Relaxed structures: P212121 Ag2SiO3(001) on I-4 BAsO4(100)

1 cell of Ag2SiO3(001) on 1 of BAsO4(100), with [100] along [010]; the film is strained by −2.3% and −2.8% in the plane and +4.2% along its normal. The learned potential PET-MAD placed the film on the substrate, for up to three pairs of terminations. DFT then relaxed up to 6 Å on each side of the interface, with the rest of the substrate held and the rest of the film rigid, and the same atoms of each slab alone.

The interface (20 Ag, 9 As, 9 B, 66 O and 10 Si atoms), relaxed in r2SCAN+rVV10:
114
Lattice="4.4472 0 0 0 6.8046 0 0 0 60.48" pbc="T T F"
O 2.957 4.058 7.049
O 0.923 5.933 7.74
As 2.28 4.945 8.188
B 0.138 6.535 8.684
O 3.295 6.198 8.933
O 0.7 0.785 9.393
O 1.547 4.258 9.588
O 3.2 2.603 9.869
As 4.418 1.728 10.62
B 2.213 3.441 10.572
O 1.208 2.638 11.303
O 2.947 4.206 11.596
O 3.715 0.8 11.838
O 0.993 6.006 12.104
B 0 0 12.83
As 2.224 5.103 12.83
O 3.455 6.006 13.564
O 0.734 0.798 13.822
O 1.49 4.2 14.062
O 3.216 2.604 14.32
As 0 1.701 15.054
B 2.224 3.402 15.054
O 1.232 2.604 15.787
O 2.957 4.2 16.046
O 3.714 0.798 16.285
O 0.992 6.006 16.544
B 0 0 17.277
As 2.224 5.103 17.277
O 3.455 6.006 18.011
O 0.734 0.798 18.269
O 1.49 4.2 18.509
O 3.216 2.604 18.767
As 0 1.701 19.501
B 2.224 3.402 19.501
O 1.232 2.604 20.235
O 2.957 4.2 20.493
O 3.714 0.798 20.733
O 0.992 6.006 20.991
As 2.215 5.098 21.709
B 4.436 6.794 21.728
O 3.437 5.994 22.445
O 0.712 0.756 22.754
O 1.485 4.148 22.892
O 3.228 2.555 23.208
B 2.238 3.398 23.901
As 0.005 1.684 23.974
O 1.254 2.599 24.652
O 2.946 4.235 24.84
O 3.775 0.925 25.335
O 1.131 6.223 25.442
As 2.213 5.092 26.125
B 0.073 6.798 26.279
O 3.552 5.861 26.801
Ag 2.432 2.074 27.026
O 1.522 4.157 27.281
O 0.622 0.659 27.446
Si 0.026 0.981 28.949
O 3.663 2.349 28.977
Ag 4.441 4.383 29.093
O 3.483 6.568 29.399
O 1.265 0.996 30.014
O 1.527 5.188 30.543
Si 2.273 6.588 30.512
Ag 2.514 3.137 30.85
O 2.918 0.143 31.956
Ag 4.274 5.013 32.227
Ag 4.271 1.706 32.569
O 1.253 3.297 32.846
Ag 1.688 6.568 33.738
Si 1.907 3.207 34.33
O 2.986 4.446 34.487
O 2.615 1.806 34.585
O 0.388 6.12 35.388
O 0.763 3.48 35.484
Si 4.129 4.717 35.642
Ag 3.907 1.351 36.239
O 3.458 4.605 37.121
Ag 2.025 6.307 37.33
Ag 2.18 2.906 37.832
O 0.748 1.2 38.035
Ag 0.294 4.752 38.921
Si 0.077 1.311 39.515
O 3.443 0.074 39.676
O 3.813 2.712 39.767
O 1.591 5.205 40.574
O 1.219 1.042 40.671
Si 2.298 6.608 40.829
Ag 2.52 3.166 41.422
O 2.969 6.718 42.309
Ag 4.408 5.014 42.502
Ag 4.244 1.613 43.025
O 1.235 3.316 43.219
Ag 1.688 6.568 44.106
Si 1.907 3.207 44.698
O 2.986 4.446 44.855
O 2.615 1.806 44.953
O 0.388 6.12 45.755
O 0.763 3.48 45.852
Si 4.129 4.717 46.01
Ag 3.907 1.351 46.607
O 3.451 4.61 47.475
Ag 2.07 6.266 47.808
Ag 2.002 2.866 48.098
O 0.626 0.954 48.456
Ag 0.205 4.905 49.387
O 3.722 2.73 49.796
Si 4.436 1.316 49.914
O 3.374 0.155 50.399
Ag 2.379 3.871 50.887
O 1.168 1.382 51.046
O 1.273 5.562 51.303
Si 2.138 0.112 51.496
O 2.533 0.329 53.042
Ag 0.221 0.22 53.425

The strained slab of P212121 Ag2SiO3(001) alone (20 Ag, 30 O and 10 Si atoms), relaxed in r2SCAN+rVV10:
60
Lattice="4.4472 0 0 0 6.8046 0 0 0 40.32" pbc="T T F"
Ag 2.403 0.842 6.897
O 0.269 0.742 7.308
Si 4.306 0.974 8.845
O 3.438 2.328 9.027
O 3.328 6.513 9.292
Ag 0.082 4.034 9.436
O 1.087 0.93 9.949
Si 2.148 6.57 10.423
O 1.437 5.152 10.529
Ag 2.378 2.988 10.941
O 2.789 0.12 11.88
Ag 4.155 5.013 12.236
Ag 4.222 1.616 12.541
O 1.159 3.273 12.849
Ag 1.622 6.53 13.724
Si 1.841 3.169 14.317
O 2.92 4.407 14.473
O 2.549 1.768 14.572
O 0.322 6.082 15.374
O 0.697 3.442 15.471
Si 4.063 4.679 15.629
Ag 3.841 1.313 16.226
O 3.392 4.567 17.108
Ag 1.959 6.269 17.317
Ag 2.114 2.868 17.818
O 0.682 1.162 18.022
Ag 0.228 4.714 18.908
Si 0.011 1.273 19.502
O 3.378 0.035 19.663
O 3.747 2.674 19.754
O 1.525 5.167 20.561
O 1.153 1.004 20.658
Si 2.232 6.57 20.816
Ag 2.454 3.128 21.409
O 2.903 6.68 22.295
Ag 4.342 4.976 22.489
Ag 4.178 1.575 23.012
O 1.169 3.278 23.206
Ag 1.622 6.53 24.092
Si 1.841 3.169 24.684
O 2.92 4.407 24.841
O 2.549 1.768 24.94
O 0.322 6.082 25.742
O 0.697 3.442 25.839
Si 4.063 4.679 25.997
Ag 3.841 1.313 26.594
O 3.385 4.572 27.461
Ag 2.004 6.228 27.795
Ag 1.936 2.828 28.085
O 0.56 0.916 28.443
Ag 0.14 4.867 29.374
O 3.656 2.692 29.783
Si 4.37 1.278 29.901
O 3.308 0.117 30.385
Ag 2.313 3.833 30.874
O 1.102 1.344 31.033
O 1.207 5.524 31.29
Si 2.072 0.074 31.483
O 2.467 0.291 33.029
Ag 0.155 0.182 33.411
